Relaxed surfaces of TlBiO8N2 (P2221)

Miller indices refer to the conventional cell with roughly a = 5.6 Å, b = 9.1 Å, c = 5.6 Å. A slab's termination, or an adsorbate's site, needn't be the most stable one. Unless it was free, the lattice is the bulk crystal's, which may come from another functional.

A (010) slab (4 Bi, 8 N, 32 O and 4 Tl atoms), relaxed in r2SCAN+rVV10 with the first 20 atoms held:
48
Lattice="5.5479 0 0 0 5.6058 0 0 0 32.5981" pbc="T T F"
Tl 1.387 0 12.849
Bi 4.161 2.803 12.948
O 3.319 0.697 14.297
O 5.003 4.909 14.297
O 0.706 1.949 14.359
O 2.068 3.657 14.359
N 4.161 0 14.981
N 1.387 2.803 15.034
O 4.161 0 16.174
O 1.387 2.803 16.236
O 1.387 0 16.424
O 4.161 2.803 16.362
N 1.387 0 17.617
N 4.161 2.803 17.564
O 4.842 1.949 18.239
O 3.48 3.657 18.239
O 2.229 0.697 18.301
O 0.545 4.909 18.301
Bi 1.387 2.803 19.65
Tl 4.161 0 19.75
O 4.161 2.803 7.238
O 1.387 0 7.255
N 1.387 0 8.447
N 4.161 2.803 8.431
O 2.235 0.693 9.133
O 4.848 1.949 9.116
O 3.474 3.657 9.116
O 0.539 4.912 9.133
Bi 1.387 2.803 10.522
Tl 4.161 0 10.612
O 0.001 1.329 11.736
O 2.775 1.544 11.729
O 5.547 4.062 11.729
O 2.773 4.277 11.736
O 5.547 1.329 20.862
O 2.773 1.544 20.869
O 0.001 4.062 20.869
O 2.775 4.277 20.862
Tl 1.387 0 21.986
Bi 4.161 2.803 22.077
O 3.313 0.693 23.465
O 0.7 1.949 23.482
O 2.074 3.657 23.482
O 5.009 4.912 23.465
N 4.161 0 24.151
N 1.387 2.803 24.167
O 4.161 0 25.344
O 1.387 2.803 25.36

A (010) slab (6 Bi, 12 N, 48 O and 6 Tl atoms), relaxed in r2SCAN+rVV10 with the first 28 atoms held:
72
Lattice="5.5479 0 0 0 5.6058 0 0 0 41.7306" pbc="T T F"
O 4.161 0 16.174
O 1.387 2.803 16.236
O 1.387 0 16.424
O 4.161 2.803 16.362
N 1.387 0 17.617
N 4.161 2.803 17.564
O 4.842 1.949 18.239
O 3.48 3.657 18.239
O 2.229 0.697 18.301
O 0.545 4.909 18.301
Bi 1.387 2.803 19.65
Tl 4.161 0 19.75
O 0 1.33 20.865
O 2.774 1.546 20.865
O 0 4.06 20.865
O 2.774 4.276 20.865
Tl 1.387 0 21.981
Bi 4.161 2.803 22.081
O 3.319 0.697 23.43
O 5.003 4.909 23.43
O 0.706 1.949 23.492
O 2.068 3.657 23.492
N 4.161 0 24.113
N 1.387 2.803 24.167
O 4.161 0 25.306
O 1.387 2.803 25.368
O 4.161 2.803 25.495
O 1.387 0 25.557
O 4.161 2.803 7.236
O 1.387 0 7.252
N 1.387 0 8.445
N 4.161 2.803 8.429
O 2.235 0.693 9.131
O 4.847 1.949 9.115
O 3.475 3.657 9.115
O 0.539 4.913 9.131
Bi 1.387 2.803 10.52
Tl 4.161 0 10.61
O 0.002 1.328 11.734
O 2.774 1.543 11.727
O 0 4.063 11.727
O 2.772 4.278 11.734
Tl 1.387 0 12.85
Bi 4.161 2.803 12.942
O 3.32 0.699 14.297
O 5.002 4.907 14.297
O 0.705 1.95 14.359
O 2.069 3.656 14.359
N 4.161 0 14.981
N 1.387 2.803 15.034
N 1.387 0 26.75
N 4.161 2.803 26.696
O 2.228 0.699 27.433
O 4.843 1.95 27.371
O 3.479 3.656 27.371
O 0.546 4.907 27.433
Bi 1.387 2.803 28.788
Tl 4.161 0 28.881
O 5.546 1.328 29.996
O 2.774 1.543 30.004
O 0 4.063 30.004
O 2.776 4.278 29.996
Tl 1.387 0 31.121
Bi 4.161 2.803 31.211
O 3.313 0.693 32.599
O 0.701 1.949 32.616
O 2.073 3.657 32.616
O 5.009 4.913 32.599
N 4.161 0 33.286
N 1.387 2.803 33.301
O 4.161 0 34.478
O 1.387 2.803 34.494
